Relaxed crystal structures

Y2TiO5 (Pnma), relaxed in PBEsol:
{"group": "Pnma", "cell": {"a": 10.287, "b": 3.665, "c": 11.185}, "sites": [["Y", "4c", 0.1159, 0.25, 0.2239], ["Y", "4c", 0.1361, 0.25, 0.5562], ["Ti", "4c", 0.1735, 0.25, 0.8809], ["O", "4c", 0.0057, 0.25, 0.8457], ["O", "4c", 0.2246, 0.25, 0.0435], ["O", "4c", 0.256, 0.25, 0.7295], ["O", "4c", 0.2638, 0.25, 0.3837], ["O", "4c", 0.494, 0.25, 0.1049]]}

CaTiO3 (Pm-3m), relaxed in r2SCAN:
{"group": "Pm-3m", "cell": {"a": 3.852}, "sites": [["Ca", "1a", 0, 0, 0], ["Ti", "1b", 0.5, 0.5, 0.5], ["O", "3c", 0, 0.5, 0.5]]}
